Relaxed crystal structures

Ni2AlZr2N5 (I4/mmm), relaxed in r2SCAN:
{"group": "I4/mmm", "cell": {"a": 3.104, "c": 21.454}, "sites": [["Ni", "4e", 0, 0, 0.2038], ["Al", "2a", 0, 0, 0], ["Zr", "4e", 0, 0, 0.3916], ["N", "2b", 0, 0, 0.5], ["N", "4e", 0, 0, 0.0944], ["N", "4e", 0, 0, 0.2957]]}

Ni2AlZr2N5 (P3m1), relaxed in r2SCAN:
{"group": "P3m1", "cell": {"a": 3.304, "c": 13.821}, "sites": [["N", "1a", 0, 0, 0], ["Zr", "1c", "2/3", "1/3", 0.0766], ["N", "1b", "1/3", "2/3", 0.1583], ["Ni", "1b", "1/3", "2/3", 0.2842], ["N", "1b", "1/3", "2/3", 0.4134], ["Zr", "1a", 0, 0, 0.4882], ["N", "1c", "2/3", "1/3", 0.5696], ["Ni", "1c", "2/3", "1/3", 0.6954], ["N", "1c", "2/3", "1/3", 0.8278], ["Al", "1a", 0, 0, 0.8666]]}

NiZrN2 (R-3m), relaxed in r2SCAN:
{"group": "R-3m", "cell": {"a": 3.366, "c": 16.867}, "sites": [["Ni", "3a", 0, 0, 0], ["Zr", "3b", 0, 0, 0.5], ["N", "6c", 0, 0, 0.1044]]}

Ni2AlZr2N5 (R3m), relaxed in r2SCAN:
{"group": "R3m", "cell": {"a": 3.215, "c": 38.777}, "sites": [["N", "3a", 0, 0, 0], ["Zr", "3a", "1/3", "2/3", 0.0267], ["N", "3a", "2/3", "1/3", 0.0614], ["Ni", "3a", 0, 0, 0.0862], ["N", "3a", 0, 0, 0.1349], ["Zr", "3a", "1/3", "2/3", 0.1613], ["N", "3a", "2/3", "1/3", 0.1962], ["Ni", "3a", 0, 0, 0.2212], ["N", "3a", 0, 0, 0.2714], ["Al", "3a", "2/3", "1/3", 0.2845]]}

Ni2AlZr2N5 (Cm), relaxed in r2SCAN:
{"group": "Cm", "cell": {"a": 5.559, "b": 3.205, "c": 12.482, "beta": 91.2}, "sites": [["Ni", "2a", 0, 0, 0], ["Ni", "2a", 0.3511, 0, 0.3787], ["Al", "2a", 0.3689, 0, 0.8029], ["Zr", "2a", 0.0267, 0, 0.5677], ["Zr", "2a", 0.6765, 0, 0.1848], ["N", "2a", 0.0128, 0, 0.2736], ["N", "2a", 0.0393, 0, 0.8475], ["N", "2a", 0.3386, 0, 0.0803], ["N", "2a", 0.3639, 0, 0.6535], ["N", "2a", 0.6885, 0, 0.4642]]}

NiZrN2 (Cmcm), relaxed in r2SCAN:
{"group": "Cmcm", "cell": {"a": 3.163, "b": 15.014, "c": 3.672}, "sites": [["Zr", "4c", 0, 0.3322, 0.25], ["Ni", "4c", 0, 0.0603, 0.25], ["N", "4c", 0, 0.1875, 0.25], ["N", "4c", 0, 0.9322, 0.25]]}

Ni2AlZr2N5 (Amm2), relaxed in r2SCAN:
{"group": "Amm2", "cell": {"a": 3.192, "b": 18.568, "c": 3.678}, "sites": [["Al", "2a", 0, 0, 0.2], ["N", "2b", 0.5, 0, 0.485], ["N", "4d", 0, 0.0971, 1.0493], ["Zr", "4e", 0.5, 0.1157, 0.5855], ["Ni", "4d", 0, 0.201, 0.0658], ["N", "4d", 0, 0.196, 0.564]]}

Ni2AlZr2N5 (Pm), relaxed in r2SCAN:
{"group": "Pm", "cell": {"a": 5.612, "b": 3.242, "c": 57.824, "beta": 89.87}, "sites": [["N", "1b", 0.03, 0.5, 0.0005], ["N", "1b", 0.1166, 0.5, 0.0177], ["N", "1b", 0.6134, 0.5, 0.0449], ["Ni", "1a", 0.7933, 0, 0.1914], ["Ni", "1b", 0.4615, 0.5, 0.1866], ["Ni", "1a", 0.1773, 0, 0.173], ["Ni", "1b", 0.8719, 0.5, 0.1636], ["Ni", "1a", 0.57, 0, 0.155], ["Ni", "1b", 0.2738, 0.5, 0.1446], ["Ni", "1a", -0.0283, 0, 0.1346], ["Ni", "1b", 0.6697, 0.5, 0.125], ["Ni", "1a", 0.3697, 0, 0.1151], ["Ni", "1b", 0.0718, 0.5, 0.1049], ["Ni", "1a", 0.7716, 0, 0.0959], ["Ni", "1b", 0.461, 0.5, 0.0858], ["Ni", "1a", 0.1581, 0, 0.0755], ["Ni", "1b", 0.8693, 0.5, 0.0648], ["Ni", "1a", 0.5686, 0, 0.0564], ["Ni", "1b", 0.2705, 0.5, 0.0453], ["N", "1a", -0.1034, 0, 0.222], ["N", "1b", 0.4001, 0.5, 0.22], ["Al", "1a", 0.2332, 0, 0.2278], ["Al", "1b", 0.7288, 0.5, 0.2296], ["N", "1a", 0.2317, 0, 0.2615], ["N", "1b", 0.7295, 0.5, 0.2624], ["Al", "1a", -0.1015, 0, 0.2705], ["Al", "1b", 0.3953, 0.5, 0.2706], ["N", "1a", -0.103, 0, 0.3036], ["N", "1b", 0.3952, 0.5, 0.3037], ["Al", "1a", 0.2291, 0, 0.3124], ["Al", "1b", 0.7295, 0.5, 0.3121], ["N", "1a", 0.2286, 0, 0.3454], ["N", "1b", 0.7285, 0.5, 0.3453], ["Al", "1a", -0.1052, 0, 0.354], ["Al", "1b", 0.3951, 0.5, 0.354], ["N", "1a", -0.1068, 0, 0.3874], ["N", "1b", 0.3942, 0.5, 0.3874], ["Zr", "1a", 0.5603, 0, 0.4046], ["Zr", "1b", 0.0579, 0.5, 0.4052], ["N", "1a", 0.2199, 0, 0.4291], ["N", "1b", 0.7299, 0.5, 0.4296], ["Zr", "1a", -0.1126, 0, 0.455], ["Zr", "1b", 0.3999, 0.5, 0.4521], ["N", "1a", 0.5435, 0, 0.4708], ["N", "1b", 0.0801, 0.5, 0.4748], ["Zr", "1a", 0.2378, 0, 0.4985], ["N", "1a", -0.0171, 0, 0.5251], ["N", "1b", 0.4151, 0.5, 0.5193], ["Zr", "1a", 0.63, 0, 0.5379], ["Zr", "1b", 0.1108, 0.5, 0.5469], ["N", "1a", 0.3262, 0, 0.5655], ["N", "1b", 0.7601, 0.5, 0.5591], ["Zr", "1b", 0.502, 0.5, 0.587], ["N", "1a", 0.6726, 0, 0.6084], ["N", "1b", 0.2406, 0.5, 0.6149], ["Zr", "1a", 0.3681, 0, 0.6359], ["Zr", "1b", 0.8898, 0.5, 0.6275], ["N", "1a", 0.0164, 0, 0.6486], ["N", "1b", 0.5844, 0.5, 0.6551], ["Zr", "1a", 0.756, 0, 0.6762], ["N", "1a", 0.4956, 0, 0.7044], ["N", "1b", 0.9304, 0.5, 0.6981], ["Zr", "1a", 0.1442, 0, 0.7165], ["Zr", "1b", 0.6248, 0.5, 0.7252], ["N", "1a", 0.8412, 0, 0.7445], ["N", "1b", 0.2739, 0.5, 0.7385], ["Zr", "1b", 1.0186, 0.5, 0.765], ["N", "1a", 0.1651, 0, 0.7884], ["N", "1b", 0.7357, 0.5, 0.7935], ["Zr", "1a", 0.8514, 0, 0.813], ["Zr", "1b", 0.3967, 0.5, 0.8072], ["N", "1a", 0.5143, 0, 0.826], ["N", "1b", 1.0335, 0.5, 0.8402], ["N", "1b", 1.0902, 0.5, 0.8592], ["N", "1a", 0.6389, 0, 0.8825], ["N", "1a", 0.499, 0, 0.8957], ["N", "1b", 0.9979, 0.5, 0.9243], ["N", "1b", 1.1285, 0.5, 0.9383], ["N", "1a", 0.6139, 0, 0.9653], ["N", "1a", 0.5202, 0, 0.9819]]}

Ni2AlZr2N5 (C2/m), relaxed in r2SCAN:
{"group": "C2/m", "cell": {"a": 9.731, "b": 4.363, "c": 6.721, "beta": 133.64}, "sites": [["Ni", "4i", 0.3929, 0, 0.5918], ["Al", "2a", 0, 0, 0], ["Zr", "4i", 0.205, 0, 0.786], ["N", "2b", 0, 0.5, 0], ["N", "4i", 0.0934, 0, 0.3777], ["N", "4i", 0.2756, 0, 0.1821]]}

Ni2AlZr2N5 (Pc), relaxed in r2SCAN:
{"group": "Pc", "cell": {"a": 25.578, "b": 6.285, "c": 5.448, "beta": 90.65}, "sites": [["N", "2a", 0.0006, 0.1242, -0.0031], ["N", "2a", 0, 0.6261, 0], ["Zr", "2a", 0.0428, 0.1224, 0.6681], ["Zr", "2a", 0.0402, 0.6258, 0.6684], ["N", "2a", 0.0955, 0.1285, 0.3397], ["N", "2a", 0.0962, 0.6195, 0.3318], ["Ni", "2a", 0.1454, 0.1262, 0.0019], ["Zr", "2a", 0.1498, 0.6328, 0.0113], ["N", "2a", 0.1968, 0.121, 0.6688], ["N", "2a", 0.1957, 0.6252, 0.6782], ["Zr", "2a", 0.2488, 0.1241, 0.3414], ["Ni", "2a", 0.2469, 0.6253, 0.3408], ["N", "2a", 0.2953, 0.1261, 0.0136], ["N", "2a", 0.2961, 0.6232, 0.0063], ["Ni", "2a", 0.3467, 0.1261, 0.6767], ["Zr", "2a", 0.3479, 0.6226, 0.6828], ["N", "2a", 0.3954, 0.1233, 0.3443], ["N", "2a", 0.3945, 0.626, 0.3525], ["Zr", "2a", 0.4471, 0.1236, 0.0211], ["Ni", "2a", 0.4464, 0.6257, 0.0133], ["N", "2a", 0.4938, 0.1262, 0.6901], ["N", "2a", 0.495, 0.6233, 0.681], ["Ni", "2a", 0.5457, 0.1243, 0.3506], ["Zr", "2a", 0.5466, 0.6275, 0.3591], ["N", "2a", 0.5946, 0.1216, 0.0161], ["N", "2a", 0.5934, 0.6264, 0.0255], ["Zr", "2a", 0.6475, 0.1334, 0.6871], ["Ni", "2a", 0.6426, 0.6241, 0.6897], ["N", "2a", 0.6937, 0.1288, 0.3546], ["N", "2a", 0.6923, 0.6173, 0.362], ["Ni", "2a", 0.7329, 0.1328, 0.0377], ["Ni", "2a", 0.732, 0.6176, 0.0216], ["N", "2a", 0.8087, 0.1253, -0.0121], ["N", "2a", 0.8086, 0.6249, -0.0114], ["Al", "2a", 0.8287, 0.1249, 0.3239], ["Al", "2a", 0.8287, 0.6249, 0.3239], ["N", "2a", 0.9042, 0.1249, 0.3263], ["N", "2a", 0.9041, 0.6249, 0.3268], ["Al", "2a", 0.9248, 0.125, -0.006], ["Al", "2a", 0.9247, 0.6252, -0.0051]]}

Ni2AlZr2N5 (P1), relaxed in r2SCAN:
{"group": "P1", "cell": {"a": 25.604, "b": 6.285, "c": 5.455, "alpha": 89.96, "beta": 90.67, "gamma": 89.93}, "sites": [["N", "1a", 0, 0.125, 0], ["N", "1a", 0, 0.8767, 0.5011], ["N", "1a", 0.0025, 0.6269, 0.0042], ["N", "1a", -0.0005, 0.3752, 0.5041], ["Zr", "1a", 0.0417, 0.1232, 0.6713], ["Zr", "1a", 0.0423, 0.8776, 0.1717], ["Zr", "1a", 0.04, 0.6266, 0.6727], ["Zr", "1a", 0.0398, 0.3748, 0.1719], ["N", "1a", 0.0961, 0.1285, 0.345], ["N", "1a", 0.0961, 0.8739, 0.8436], ["N", "1a", 0.097, 0.6203, 0.3379], ["N", "1a", 0.0967, 0.3792, 0.8363], ["Ni", "1a", 0.1452, 0.1262, 0.0072], ["Ni", "1a", 0.1452, 0.8748, 0.5089], ["Zr", "1a", 0.149, 0.6332, 0.0152], ["Zr", "1a", 0.1486, 0.3673, 0.5149], ["N", "1a", 0.1974, 0.1223, 0.6729], ["N", "1a", 0.1973, 0.8779, 0.1728], ["N", "1a", 0.1961, 0.6248, 0.6837], ["N", "1a", 0.1961, 0.3755, 0.1829], ["Zr", "1a", 0.2476, 0.124, 0.3436], ["Zr", "1a", 0.2477, 0.8761, 0.8436], ["Ni", "1a", 0.2464, 0.6252, 0.3471], ["Ni", "1a", 0.2464, 0.3745, 0.847], ["N", "1a", 0.2955, 0.1249, 0.0182], ["N", "1a", 0.2955, 0.8743, 0.518], ["N", "1a", 0.2965, 0.6236, 0.0103], ["N", "1a", 0.2964, 0.3755, 0.5103], ["Ni", "1a", 0.346, 0.1255, 0.6827], ["Ni", "1a", 0.346, 0.8731, 0.1827], ["Zr", "1a", 0.3465, 0.6216, 0.6848], ["Zr", "1a", 0.3466, 0.3769, 0.185], ["N", "1a", 0.3955, 0.1231, 0.3485], ["N", "1a", 0.3955, 0.8748, 0.8486], ["N", "1a", 0.3947, 0.6241, 0.3567], ["N", "1a", 0.3947, 0.374, 0.8569], ["Zr", "1a", 0.4455, 0.1219, 0.0237], ["Zr", "1a", 0.4455, 0.8753, 0.5238], ["Ni", "1a", 0.4455, 0.6246, 0.0197], ["Ni", "1a", 0.4453, 0.373, 0.5199], ["N", "1a", 0.4937, 0.1239, 0.6943], ["N", "1a", 0.4937, 0.8737, 0.1951], ["N", "1a", 0.4947, 0.6222, 0.6854], ["N", "1a", 0.495, 0.3737, 0.186], ["Ni", "1a", 0.5447, 0.1232, 0.3575], ["Ni", "1a", 0.5444, 0.874, 0.8566], ["Zr", "1a", 0.5446, 0.624, 0.361], ["Zr", "1a", 0.5449, 0.3705, 0.8607], ["N", "1a", 0.5944, 0.1221, 0.0205], ["N", "1a", 0.5945, 0.874, 0.5247], ["N", "1a", 0.5924, 0.6251, 0.0303], ["N", "1a", 0.5935, 0.3742, 0.5317], ["Zr", "1a", 0.6475, 0.1341, 0.6976], ["Zr", "1a", 0.6442, 0.8724, 0.2008], ["Ni", "1a", 0.6395, 0.6236, 0.7041], ["Ni", "1a", 0.6407, 0.3782, 0.1989], ["N", "1a", 0.6912, 0.1293, 0.3606], ["N", "1a", 0.6937, 0.8623, 0.8608], ["N", "1a", 0.6967, 0.6217, 0.3309], ["N", "1a", 0.6938, 0.3858, 0.8607], ["Ni", "1a", 0.7317, 0.1264, 0.0502], ["Ni", "1a", 0.7322, 0.8723, 0.531], ["Al", "1a", 0.7293, 0.6165, 0.0112], ["Ni", "1a", 0.7319, 0.3737, 0.5118], ["N", "1a", 0.8062, 0.1269, 0.9922], ["N", "1a", 0.8066, 0.8774, 0.4888], ["N", "1a", 0.8019, 0.6263, 0.9925], ["N", "1a", 0.807, 0.3771, 0.4893], ["Al", "1a", 0.8287, 0.127, 0.3263], ["Al", "1a", 0.8277, 0.8771, 0.8272], ["Al", "1a", 0.8283, 0.6272, 0.3252], ["Al", "1a", 0.8278, 0.3761, 0.827], ["N", "1a", 0.9032, 0.1265, 0.3277], ["N", "1a", 0.9011, 0.8835, 0.8243], ["N", "1a", 0.9015, 0.6268, 0.3393], ["N", "1a", 0.9012, 0.3695, 0.8249], ["Al", "1a", 0.924, 0.1262, 0.9961], ["Al", "1a", 0.924, 0.8759, 0.4973], ["Ni", "1a", 0.9267, 0.6266, 0.9974], ["Al", "1a", 0.9239, 0.377, 0.498]]}

Ni2AlZr2N5 (P-1), relaxed in r2SCAN:
{"group": "P-1", "cell": {"a": 9.736, "b": 9.762, "c": 8.146, "alpha": 53.47, "beta": 53.4, "gamma": 90.58}, "sites": [["Al", "2i", 0.077, 0.0273, 0.7573], ["Zr", "2i", 0.4835, 0.8254, 0.7416], ["Zr", "2i", 0.8757, 0.6418, 0.7356], ["Zr", "2i", 0.258, 0.4054, 0.7695], ["Zr", "2i", 0.6798, 0.2314, 0.743], ["Al", "2i", 0.3645, 0.1195, 0.7598], ["Ni", "2i", 0.7783, 0.9284, 0.7448], ["Ni", "2i", 0.1771, 0.7242, 0.7543], ["Ni", "2i", 0.5751, 0.5263, 0.7472], ["Ni", "2i", 0.9741, 0.3212, 0.7515], ["N", "2i", 0.2695, 0.9342, 0.7567], ["N", "2i", 0.6885, 0.7406, 0.7199], ["N", "2i", 0.0717, 0.5243, 0.7512], ["N", "2i", 0.4736, 0.3182, 0.7441], ["N", "2i", 0.8725, 0.1103, 0.7699], ["N", "2i", 0.1705, 0.2034, 0.7659], ["N", "2i", 0.5596, 0.0294, 0.7535], ["N", "2i", 0.9875, 0.8403, 0.7385], ["N", "2i", 0.3792, 0.6233, 0.7441], ["N", "2i", 0.772, 0.4281, 0.7523]]}

Ni2AlZr2N5 (Pm), relaxed in r2SCAN:
{"group": "Pm", "cell": {"a": 5.61, "b": 3.244, "c": 59.433, "beta": 89.48}, "sites": [["N", "1b", 0.08, 0.5, 0.9983], ["N", "1b", 0.1048, 0.5, 0.0168], ["N", "1a", 0.5746, 0, 0.0239], ["N", "1a", 0.6101, 0, 0.0055], ["Ni", "1a", 0.7039, 0, 0.1864], ["Ni", "1b", 0.373, 0.5, 0.1815], ["Ni", "1a", 0.0886, 0, 0.1685], ["Ni", "1b", 0.782, 0.5, 0.1593], ["Ni", "1a", 0.4811, 0, 0.1509], ["Ni", "1b", 0.1866, 0.5, 0.1407], ["Ni", "1a", 0.8852, 0, 0.1312], ["Ni", "1b", 0.5847, 0.5, 0.1217], ["Ni", "1a", 0.2853, 0, 0.1119], ["Ni", "1b", 0.9861, 0.5, 0.1026], ["Ni", "1a", 0.6852, 0, 0.093], ["Ni", "1b", 0.3878, 0.5, 0.0826], ["Ni", "1a", 0.089, 0, 0.0744], ["Ni", "1b", 0.7886, 0.5, 0.0654], ["Ni", "1a", 0.4959, 0, 0.0532], ["Ni", "1b", 0.1761, 0.5, 0.0465], ["N", "1a", 0.8129, 0, 0.2156], ["N", "1b", 0.3169, 0.5, 0.2137], ["Al", "1a", 0.1491, 0, 0.2222], ["Al", "1b", 0.6447, 0.5, 0.2239], ["N", "1a", 0.1457, 0, 0.2545], ["N", "1b", 0.6436, 0.5, 0.2555], ["Al", "1a", 0.8124, 0, 0.2643], ["Al", "1b", 0.308, 0.5, 0.2643], ["N", "1a", 0.8087, 0, 0.296], ["N", "1b", 0.3054, 0.5, 0.296], ["Al", "1a", 0.1401, 0, 0.3058], ["Al", "1b", 0.6392, 0.5, 0.3051], ["N", "1a", 0.1376, 0, 0.3376], ["N", "1b", 0.6359, 0.5, 0.3367], ["Al", "1a", 0.7984, 0, 0.3462], ["Al", "1b", 0.3069, 0.5, 0.3471], ["N", "1a", 0.7805, 0, 0.3776], ["N", "1b", 0.3119, 0.5, 0.3791], ["Zr", "1a", 0.4528, 0, 0.3985], ["Zr", "1b", 0.963, 0.5, 0.394], ["N", "1a", 0.106, 0, 0.4152], ["N", "1b", 0.6594, 0.5, 0.4197], ["Zr", "1a", 0.8274, 0, 0.4404], ["N", "1a", 0.5653, 0, 0.4684], ["N", "1b", -0.0065, 0.5, 0.4619], ["Zr", "1a", 0.2123, 0, 0.4802], ["Zr", "1b", 0.6902, 0.5, 0.4883], ["N", "1a", 0.9066, 0, 0.5074], ["N", "1b", 0.3357, 0.5, 0.5007], ["Zr", "1b", 0.0766, 0.5, 0.5278], ["N", "1a", 0.2469, 0, 0.5489], ["N", "1b", 0.8155, 0.5, 0.5554], ["Zr", "1a", 0.94, 0, 0.5755], ["Zr", "1b", 0.4622, 0.5, 0.5675], ["N", "1a", 0.5869, 0, 0.5879], ["N", "1b", 0.1562, 0.5, 0.5945], ["Zr", "1a", 0.3268, 0, 0.615], ["N", "1a", 0.0662, 0, 0.6427], ["N", "1b", 0.4963, 0.5, 0.636], ["Zr", "1a", 0.7113, 0, 0.6547], ["Zr", "1b", 0.1882, 0.5, 0.6627], ["N", "1a", 0.4093, 0, 0.6816], ["N", "1b", 0.8356, 0.5, 0.6751], ["Zr", "1b", 0.5736, 0.5, 0.702], ["N", "1a", 0.7445, 0, 0.724], ["N", "1b", 0.2891, 0.5, 0.7281], ["Zr", "1a", 0.4361, 0, 0.7481], ["Zr", "1b", -0.0497, 0.5, 0.744], ["N", "1a", 0.0904, 0, 0.7655], ["N", "1b", 0.6092, 0.5, 0.7673], ["Zr", "1a", 0.7681, 0, 0.7941], ["Zr", "1b", 0.2668, 0.5, 0.7952], ["N", "1a", 0.4324, 0, 0.8076], ["N", "1b", -0.0676, 0.5, 0.8074], ["N", "1b", 0.4328, 0.5, 0.8582], ["N", "1b", 0.6101, 0.5, 0.8657], ["N", "1a", 1.1009, 0, 0.9011], ["N", "1a", 0.9262, 0, 0.9094], ["N", "1b", 0.435, 0.5, 0.9445], ["N", "1b", 0.6069, 0.5, 0.953]]}

Ni2AlZr2N5 (C2/m), relaxed in r2SCAN:
{"group": "C2/m", "cell": {"a": 10.026, "b": 3.417, "c": 13.685, "beta": 105.14}, "sites": [["Ni", "4i", 0.0271, 0, 0.1027], ["Ni", "4i", 0.1135, 0, 0.3106], ["Al", "4i", 0.1473, 0, 0.5167], ["Zr", "4i", 0.2553, 0, 0.8975], ["Zr", "4i", 0.3956, 0, 0.3079], ["N", "4i", 0.0015, 0, 0.5987], ["N", "4i", 0.0583, 0, 0.7893], ["N", "4i", 0.1362, 0, 0.007], ["N", "4i", 0.2013, 0, 0.2007], ["N", "4i", 0.2798, 0, 0.4256]]}
